Relaxed structures from a DFT study of the reaction C3H8(g) → CH(CH3)2* + H* (dissociative adsorption; CH(CH3)2 goes to the Si atom and H to the C atom) at an atom of a step's edge and a top atom bonded to it (bare C and bare Si) on otherwise H-covered 4H-SiC(0001) with bilayer steps

They can include metastable forms and reference structures, such as a clean host or a free molecule. Learned potentials proposed many of the starting structures, and made any amorphous part.

A slab (C83H70Si80), relaxed in r2SCAN+rVV10 with the first 96 atoms held:
233
Lattice="12.2996 0 0 0 21.3035 0 0 0 25" pbc="T T F"
H 0 1.775 6
H 3.075 1.775 6
H 6.15 1.775 6
H 9.225 1.775 6
H 1.537 4.438 6
H 4.612 4.438 6
H 7.687 4.438 6
H 10.762 4.438 6
H 0 7.101 6
H 3.075 7.101 6
H 6.15 7.101 6
H 9.225 7.101 6
H 1.537 9.764 6
H 4.612 9.764 6
H 7.687 9.764 6
H 10.762 9.764 6
H 0 12.427 6
H 3.075 12.427 6
H 6.15 12.427 6
H 9.225 12.427 6
H 1.537 15.09 6
H 4.612 15.09 6
H 7.687 15.09 6
H 10.762 15.09 6
H 0 17.753 6
H 3.075 17.753 6
H 6.15 17.753 6
H 9.225 17.753 6
H 1.537 20.416 6
H 4.612 20.416 6
H 7.687 20.416 6
H 10.762 20.416 6
C 0 1.775 7.08
C 3.075 1.775 7.08
C 6.15 1.775 7.08
C 9.225 1.775 7.08
C 1.537 4.438 7.08
C 4.612 4.438 7.08
C 7.687 4.438 7.08
C 10.762 4.438 7.08
C 0 7.101 7.08
C 3.075 7.101 7.08
C 6.15 7.101 7.08
C 9.225 7.101 7.08
C 1.537 9.764 7.08
C 4.612 9.764 7.08
C 7.687 9.764 7.08
C 10.762 9.764 7.08
C 0 12.427 7.08
C 3.075 12.427 7.08
C 6.15 12.427 7.08
C 9.225 12.427 7.08
C 1.537 15.09 7.08
C 4.612 15.09 7.08
C 7.687 15.09 7.08
C 10.762 15.09 7.08
C 0 17.753 7.08
C 3.075 17.753 7.08
C 6.15 17.753 7.08
C 9.225 17.753 7.08
C 1.537 20.416 7.08
C 4.612 20.416 7.08
C 7.687 20.416 7.08
C 10.762 20.416 7.08
Si 0 0 7.707
Si 3.075 0 7.707
Si 6.15 0 7.707
Si 9.225 0 7.707
Si 1.537 2.663 7.707
Si 4.612 2.663 7.707
Si 7.687 2.663 7.707
Si 10.762 2.663 7.707
Si 0 5.326 7.707
Si 3.075 5.326 7.707
Si 6.15 5.326 7.707
Si 9.225 5.326 7.707
Si 1.537 7.989 7.707
Si 4.612 7.989 7.707
Si 7.687 7.989 7.707
Si 10.762 7.989 7.707
Si 0 10.652 7.707
Si 3.075 10.652 7.707
Si 6.15 10.652 7.707
Si 9.225 10.652 7.707
Si 1.537 13.315 7.707
Si 4.612 13.315 7.707
Si 7.687 13.315 7.707
Si 10.762 13.315 7.707
Si 0 15.978 7.707
Si 3.075 15.978 7.707
Si 6.15 15.978 7.707
Si 9.225 15.978 7.707
Si 1.537 18.641 7.707
Si 4.612 18.641 7.707
Si 7.687 18.641 7.707
Si 10.762 18.641 7.707
C 0 0.006 9.546
C 3.075 0.007 9.546
C 6.15 0.007 9.547
C 9.225 0.007 9.546
C 1.537 2.649 9.578
C 10.762 2.65 9.579
C 4.613 2.65 9.579
C 7.687 2.651 9.58
C 0 5.297 9.601
C 3.074 5.297 9.601
C 6.15 5.296 9.607
C 9.225 5.297 9.602
C 1.537 7.969 9.602
C 4.609 7.974 9.591
C 7.687 7.968 9.603
C 10.762 7.969 9.603
C 0 10.645 9.608
C 3.073 10.648 9.609
C 6.153 10.647 9.608
C 9.231 10.647 9.608
C 1.538 13.322 9.593
C 4.613 13.319 9.598
C 7.688 13.322 9.593
C 10.763 13.321 9.595
C 0 15.996 9.6
C 3.075 15.995 9.6
C 6.15 15.995 9.6
C 9.225 15.996 9.6
C 1.538 18.677 9.65
C 4.613 18.677 9.65
C 7.687 18.678 9.65
C 10.762 18.677 9.649
Si 0 1.756 10.172
Si 3.074 1.757 10.172
Si 6.149 1.757 10.173
Si 9.225 1.756 10.172
Si 1.538 4.401 10.23
Si 4.607 4.401 10.232
Si 7.69 4.4 10.233
Si 10.764 4.401 10.23
Si 0.003 7.068 10.233
Si 3.077 7.07 10.234
Si 6.138 7.07 10.211
Si 9.227 7.066 10.231
Si 1.542 9.747 10.245
Si 10.768 9.746 10.243
Si 7.691 9.752 10.214
Si 0.003 12.43 10.205
Si 3.075 12.427 10.22
Si 6.151 12.429 10.218
Si 9.224 12.434 10.205
Si 1.538 15.099 10.213
Si 4.613 15.098 10.215
Si 7.687 15.1 10.213
Si 10.763 15.101 10.213
Si 0 17.771 10.244
Si 3.075 17.77 10.244
Si 6.15 17.771 10.244
Si 9.225 17.772 10.244
Si 4.609 9.767 10.291
Si 1.538 20.496 10.256
Si 4.612 20.496 10.257
Si 7.687 20.496 10.257
Si 10.762 20.496 10.256
H -0.001 12.464 11.697
H 3.058 12.477 11.707
H 6.172 12.475 11.706
H 9.222 12.46 11.698
H 1.536 15.094 11.703
H 4.613 15.099 11.705
H 7.689 15.093 11.703
H 10.762 15.094 11.704
H 0 17.737 11.736
H 3.075 17.737 11.736
H 6.15 17.737 11.736
H 9.225 17.737 11.736
C -0.001 1.586 12.048
C 3.075 1.588 12.048
C 6.15 1.59 12.049
C 9.225 1.587 12.048
C 1.535 4.291 12.118
C 4.612 4.297 12.121
C 7.69 4.294 12.122
C 10.762 4.294 12.118
C 0 6.993 12.121
C 3.065 6.99 12.121
C 6.158 6.986 12.147
C 9.227 6.993 12.121
C 1.542 9.637 12.116
C 7.692 9.638 12.114
C 10.762 9.636 12.122
C 4.604 9.652 12.122
Si 1.537 0.519 12.346
Si 4.612 0.52 12.347
Si 7.687 0.52 12.347
Si 10.762 0.517 12.346
Si 6.089 8.81 12.46
H 1.551 10.653 12.535
H 7.645 10.659 12.513
H 10.763 10.652 12.542
Si 0 3.361 12.719
Si 3.072 3.364 12.719
Si 6.149 3.365 12.721
Si 9.228 3.361 12.72
Si 1.538 6.087 12.733
Si 4.592 6.089 12.735
Si 7.702 6.08 12.74
Si 10.768 6.086 12.734
Si 0.011 8.772 12.749
Si 3.11 8.799 12.731
Si 9.23 8.766 12.744
H 1.538 21.203 13.698
H 4.613 21.205 13.699
H 7.687 21.204 13.699
H 10.761 21.2 13.698
H 9.227 3.35 14.211
H 12.297 3.348 14.21
H 3.074 3.351 14.21
H 6.15 3.354 14.212
H 1.532 6.088 14.225
H 4.61 6.095 14.229
H 7.703 6.091 14.233
H 10.759 6.097 14.226
H 3.058 8.758 14.224
H 9.21 8.777 14.237
H 12.295 8.772 14.241
H 6.443 8.601 14.432
H 6.038 11.089 14.524
H 7.606 10.678 15.256
H 5.044 8.993 15.422
C 6.13 9.102 15.392
C 6.523 10.565 15.35
H 6.219 11.054 16.278
H 7.881 8.366 16.435
H 6.503 7.256 16.474
C 6.793 8.307 16.504
H 6.493 8.714 17.473

A slab (C83H70Si80), relaxed in r2SCAN+rVV10 with the first 96 atoms held:
233
Lattice="12.2996 0 0 0 21.3035 0 0 0 25" pbc="T T F"
H 0 1.775 6
H 3.075 1.775 6
H 6.15 1.775 6
H 9.225 1.775 6
H 1.537 4.438 6
H 4.612 4.438 6
H 7.687 4.438 6
H 10.762 4.438 6
H 0 7.101 6
H 3.075 7.101 6
H 6.15 7.101 6
H 9.225 7.101 6
H 1.537 9.764 6
H 4.612 9.764 6
H 7.687 9.764 6
H 10.762 9.764 6
H 0 12.427 6
H 3.075 12.427 6
H 6.15 12.427 6
H 9.225 12.427 6
H 1.537 15.09 6
H 4.612 15.09 6
H 7.687 15.09 6
H 10.762 15.09 6
H 0 17.753 6
H 3.075 17.753 6
H 6.15 17.753 6
H 9.225 17.753 6
H 1.537 20.416 6
H 4.612 20.416 6
H 7.687 20.416 6
H 10.762 20.416 6
C 0 1.775 7.08
C 3.075 1.775 7.08
C 6.15 1.775 7.08
C 9.225 1.775 7.08
C 1.537 4.438 7.08
C 4.612 4.438 7.08
C 7.687 4.438 7.08
C 10.762 4.438 7.08
C 0 7.101 7.08
C 3.075 7.101 7.08
C 6.15 7.101 7.08
C 9.225 7.101 7.08
C 1.537 9.764 7.08
C 4.612 9.764 7.08
C 7.687 9.764 7.08
C 10.762 9.764 7.08
C 0 12.427 7.08
C 3.075 12.427 7.08
C 6.15 12.427 7.08
C 9.225 12.427 7.08
C 1.537 15.09 7.08
C 4.612 15.09 7.08
C 7.687 15.09 7.08
C 10.762 15.09 7.08
C 0 17.753 7.08
C 3.075 17.753 7.08
C 6.15 17.753 7.08
C 9.225 17.753 7.08
C 1.537 20.416 7.08
C 4.612 20.416 7.08
C 7.687 20.416 7.08
C 10.762 20.416 7.08
Si 0 0 7.707
Si 3.075 0 7.707
Si 6.15 0 7.707
Si 9.225 0 7.707
Si 1.537 2.663 7.707
Si 4.612 2.663 7.707
Si 7.687 2.663 7.707
Si 10.762 2.663 7.707
Si 0 5.326 7.707
Si 3.075 5.326 7.707
Si 6.15 5.326 7.707
Si 9.225 5.326 7.707
Si 1.537 7.989 7.707
Si 4.612 7.989 7.707
Si 7.687 7.989 7.707
Si 10.762 7.989 7.707
Si 0 10.652 7.707
Si 3.075 10.652 7.707
Si 6.15 10.652 7.707
Si 9.225 10.652 7.707
Si 1.537 13.315 7.707
Si 4.612 13.315 7.707
Si 7.687 13.315 7.707
Si 10.762 13.315 7.707
Si 0 15.978 7.707
Si 3.075 15.978 7.707
Si 6.15 15.978 7.707
Si 9.225 15.978 7.707
Si 1.537 18.641 7.707
Si 4.612 18.641 7.707
Si 7.687 18.641 7.707
Si 10.762 18.641 7.707
C 0 0.006 9.546
C 3.075 0.006 9.546
C 6.15 0.007 9.546
C 9.224 0.007 9.546
C 1.537 2.649 9.578
C 10.762 2.65 9.579
C 4.613 2.65 9.579
C 7.687 2.651 9.579
C 0 5.297 9.601
C 3.074 5.296 9.6
C 6.15 5.296 9.61
C 9.224 5.298 9.603
C 1.537 7.969 9.602
C 4.608 7.975 9.591
C 7.687 7.968 9.606
C 10.761 7.969 9.604
C 0.001 10.645 9.609
C 3.072 10.649 9.607
C 6.155 10.648 9.607
C 9.232 10.648 9.609
C 1.538 13.322 9.593
C 4.614 13.319 9.598
C 7.69 13.323 9.591
C 10.764 13.321 9.595
C 0 15.995 9.6
C 3.076 15.994 9.6
C 6.15 15.995 9.6
C 9.225 15.996 9.6
C 1.538 18.677 9.649
C 4.613 18.677 9.65
C 7.687 18.677 9.649
C 10.762 18.677 9.649
Si 0 1.755 10.172
Si 3.074 1.756 10.172
Si 6.15 1.757 10.173
Si 9.225 1.756 10.172
Si 1.537 4.4 10.23
Si 4.606 4.399 10.233
Si 7.691 4.4 10.235
Si 10.764 4.401 10.231
Si 0.003 7.067 10.234
Si 3.076 7.068 10.234
Si 6.137 7.07 10.212
Si 9.228 7.066 10.235
Si 1.542 9.747 10.247
Si 10.769 9.745 10.246
Si 7.694 9.754 10.212
Si 0.003 12.43 10.207
Si 3.074 12.428 10.219
Si 6.153 12.431 10.215
Si 9.225 12.436 10.206
Si 1.538 15.099 10.214
Si 4.613 15.098 10.216
Si 7.688 15.1 10.213
Si 10.763 15.102 10.214
Si 0 17.771 10.244
Si 3.075 17.77 10.245
Si 6.15 17.771 10.245
Si 9.225 17.772 10.244
Si 4.608 9.771 10.279
Si 1.538 20.496 10.256
Si 4.613 20.496 10.257
Si 7.687 20.496 10.257
Si 10.762 20.496 10.256
H 0.001 12.464 11.699
H 3.056 12.473 11.706
H 6.182 12.474 11.701
H 9.222 12.46 11.698
H 1.537 15.092 11.704
H 4.613 15.095 11.707
H 7.688 15.091 11.703
H 10.762 15.094 11.704
H 0 17.737 11.736
H 3.075 17.736 11.736
H 6.15 17.737 11.736
H 9.225 17.737 11.736
C 3.075 1.587 12.048
C 6.15 1.589 12.049
C 9.225 1.587 12.048
C 12.298 1.586 12.048
C 1.534 4.29 12.117
C 4.612 4.294 12.119
C 7.689 4.293 12.122
C 10.762 4.294 12.118
C 0 6.993 12.121
C 3.064 6.985 12.119
C 9.226 6.994 12.124
C 1.544 9.635 12.119
C 4.599 9.642 12.11
C 7.692 9.641 12.119
C 10.763 9.636 12.124
C 6.157 6.985 12.165
Si 1.537 0.518 12.346
Si 4.612 0.519 12.347
Si 7.687 0.519 12.347
Si 10.762 0.516 12.346
Si 6.089 8.81 12.418
H 1.557 10.65 12.542
H 7.635 10.661 12.518
H 10.766 10.651 12.545
Si 0 3.36 12.72
Si 3.071 3.362 12.72
Si 6.149 3.363 12.721
Si 9.228 3.36 12.721
Si 1.536 6.084 12.733
Si 4.586 6.082 12.742
Si 10.769 6.086 12.735
Si 3.108 8.788 12.734
Si 7.706 6.077 12.751
Si 0.012 8.772 12.752
Si 9.232 8.766 12.754
H 4.779 12.085 13.438
H 1.538 21.2 13.697
H 4.613 21.202 13.698
H 7.687 21.202 13.699
H 10.761 21.199 13.697
H 3.074 3.35 14.21
H 9.227 3.348 14.211
H 12.297 3.348 14.21
H 6.149 3.353 14.212
H 1.531 6.086 14.225
H 4.594 6.078 14.233
H 7.713 6.077 14.241
H 10.762 6.095 14.227
H 0 8.77 14.243
H 3.083 8.752 14.225
H 9.212 8.779 14.244
H 2.652 12.899 14.438
C 4.751 12.332 14.502
H 5.107 13.363 14.598
H 2.938 11.213 14.885
H 6.713 11.462 14.874
C 3.314 12.234 14.996
H 5.356 10.356 15.143
C 5.688 11.394 15.25
H 3.237 12.496 16.054
H 5.713 11.619 16.319

A slab (C83H70Si80), relaxed in r2SCAN+rVV10 with the first 96 atoms held:
233
Lattice="12.2996 0 0 0 21.3035 0 0 0 25" pbc="T T F"
H 0 1.775 6
H 3.075 1.775 6
H 6.15 1.775 6
H 9.225 1.775 6
H 1.537 4.438 6
H 4.612 4.438 6
H 7.687 4.438 6
H 10.762 4.438 6
H 0 7.101 6
H 3.075 7.101 6
H 6.15 7.101 6
H 9.225 7.101 6
H 1.537 9.764 6
H 4.612 9.764 6
H 7.687 9.764 6
H 10.762 9.764 6
H 0 12.427 6
H 3.075 12.427 6
H 6.15 12.427 6
H 9.225 12.427 6
H 1.537 15.09 6
H 4.612 15.09 6
H 7.687 15.09 6
H 10.762 15.09 6
H 0 17.753 6
H 3.075 17.753 6
H 6.15 17.753 6
H 9.225 17.753 6
H 1.537 20.416 6
H 4.612 20.416 6
H 7.687 20.416 6
H 10.762 20.416 6
C 0 1.775 7.08
C 3.075 1.775 7.08
C 6.15 1.775 7.08
C 9.225 1.775 7.08
C 1.537 4.438 7.08
C 4.612 4.438 7.08
C 7.687 4.438 7.08
C 10.762 4.438 7.08
C 0 7.101 7.08
C 3.075 7.101 7.08
C 6.15 7.101 7.08
C 9.225 7.101 7.08
C 1.537 9.764 7.08
C 4.612 9.764 7.08
C 7.687 9.764 7.08
C 10.762 9.764 7.08
C 0 12.427 7.08
C 3.075 12.427 7.08
C 6.15 12.427 7.08
C 9.225 12.427 7.08
C 1.537 15.09 7.08
C 4.612 15.09 7.08
C 7.687 15.09 7.08
C 10.762 15.09 7.08
C 0 17.753 7.08
C 3.075 17.753 7.08
C 6.15 17.753 7.08
C 9.225 17.753 7.08
C 1.537 20.416 7.08
C 4.612 20.416 7.08
C 7.687 20.416 7.08
C 10.762 20.416 7.08
Si 0 0 7.707
Si 3.075 0 7.707
Si 6.15 0 7.707
Si 9.225 0 7.707
Si 1.537 2.663 7.707
Si 4.612 2.663 7.707
Si 7.687 2.663 7.707
Si 10.762 2.663 7.707
Si 0 5.326 7.707
Si 3.075 5.326 7.707
Si 6.15 5.326 7.707
Si 9.225 5.326 7.707
Si 1.537 7.989 7.707
Si 4.612 7.989 7.707
Si 7.687 7.989 7.707
Si 10.762 7.989 7.707
Si 0 10.652 7.707
Si 3.075 10.652 7.707
Si 6.15 10.652 7.707
Si 9.225 10.652 7.707
Si 1.537 13.315 7.707
Si 4.612 13.315 7.707
Si 7.687 13.315 7.707
Si 10.762 13.315 7.707
Si 0 15.978 7.707
Si 3.075 15.978 7.707
Si 6.15 15.978 7.707
Si 9.225 15.978 7.707
Si 1.537 18.641 7.707
Si 4.612 18.641 7.707
Si 7.687 18.641 7.707
Si 10.762 18.641 7.707
C 0 0.006 9.546
C 3.075 0.007 9.546
C 6.15 0.007 9.547
C 9.225 0.007 9.546
C 1.537 2.649 9.578
C 10.762 2.65 9.579
C 4.613 2.65 9.579
C 7.687 2.651 9.58
C 0 5.297 9.601
C 3.074 5.296 9.6
C 6.15 5.296 9.608
C 9.225 5.298 9.602
C 1.537 7.969 9.601
C 4.609 7.974 9.591
C 7.687 7.968 9.604
C 10.762 7.969 9.603
C 0 10.645 9.608
C 3.073 10.648 9.608
C 6.153 10.647 9.608
C 9.231 10.647 9.608
C 1.538 13.322 9.593
C 4.613 13.319 9.598
C 7.688 13.322 9.593
C 10.763 13.321 9.595
C 0 15.996 9.6
C 3.075 15.995 9.6
C 6.15 15.995 9.6
C 9.225 15.996 9.6
C 1.538 18.677 9.649
C 4.613 18.677 9.65
C 7.687 18.677 9.65
C 10.762 18.677 9.649
Si 0 1.756 10.172
Si 3.074 1.756 10.172
Si 6.149 1.757 10.173
Si 9.225 1.756 10.172
Si 1.537 4.401 10.23
Si 4.607 4.4 10.232
Si 7.69 4.4 10.233
Si 10.764 4.401 10.23
Si 0.003 7.068 10.233
Si 3.077 7.07 10.234
Si 6.137 7.07 10.212
Si 9.228 7.066 10.233
Si 1.542 9.747 10.245
Si 10.768 9.746 10.244
Si 7.692 9.753 10.214
Si 0.003 12.43 10.205
Si 3.075 12.427 10.22
Si 6.151 12.43 10.218
Si 9.224 12.434 10.205
Si 1.538 15.099 10.213
Si 4.612 15.098 10.215
Si 7.687 15.1 10.213
Si 10.763 15.102 10.213
Si 0 17.771 10.244
Si 3.075 17.77 10.244
Si 6.15 17.771 10.244
Si 9.225 17.772 10.244
Si 4.609 9.767 10.289
Si 1.538 20.496 10.257
Si 4.612 20.496 10.257
Si 7.687 20.497 10.257
Si 10.762 20.496 10.256
H 3.059 12.476 11.707
H 6.172 12.474 11.706
H 9.223 12.46 11.698
H 12.298 12.463 11.697
H 1.536 15.094 11.703
H 4.613 15.098 11.705
H 7.689 15.093 11.703
H 10.762 15.094 11.704
H 0 17.737 11.736
H 3.075 17.737 11.736
H 6.15 17.737 11.736
H 9.225 17.737 11.736
C -0.001 1.586 12.048
C 3.075 1.588 12.048
C 6.15 1.589 12.049
C 9.225 1.587 12.048
C 1.534 4.291 12.118
C 4.612 4.296 12.12
C 7.689 4.294 12.121
C 10.762 4.294 12.118
C 0 6.993 12.121
C 3.064 6.989 12.12
C 9.226 6.994 12.123
C 1.541 9.637 12.115
C 4.603 9.65 12.12
C 7.691 9.638 12.114
C 10.762 9.636 12.121
C 6.157 6.986 12.153
Si 1.537 0.519 12.346
Si 4.612 0.52 12.347
Si 7.687 0.519 12.347
Si 10.762 0.517 12.346
Si 6.089 8.809 12.447
H 1.552 10.652 12.537
H 7.641 10.658 12.516
H 10.764 10.652 12.542
Si 0 3.361 12.719
Si 3.072 3.363 12.719
Si 6.149 3.364 12.721
Si 9.228 3.361 12.72
Si 1.537 6.086 12.733
Si 4.59 6.087 12.737
Si 7.703 6.079 12.744
Si 10.768 6.086 12.734
Si 0.011 8.772 12.749
Si 3.108 8.797 12.73
Si 9.231 8.767 12.747
H 1.538 21.202 13.698
H 4.613 21.204 13.699
H 7.687 21.203 13.699
H 10.761 21.2 13.698
H 9.227 3.349 14.211
H 12.297 3.348 14.21
H 3.074 3.351 14.21
H 6.15 3.353 14.212
H 1.531 6.087 14.225
H 4.604 6.088 14.23
H 7.705 6.085 14.236
H 10.761 6.096 14.226
H 0 8.773 14.24
H 3.055 8.762 14.223
H 9.212 8.782 14.239
H 6.005 11.059 14.409
H 6.651 8.605 14.554
H 5.061 8.911 15.311
C 6.387 10.638 15.346
C 6.126 9.141 15.373
H 7.466 10.824 15.366
H 6.525 8.668 16.275
H 4.635 11.184 16.495
C 5.716 11.34 16.52
H 5.9 12.415 16.495
H 6.086 10.956 17.474
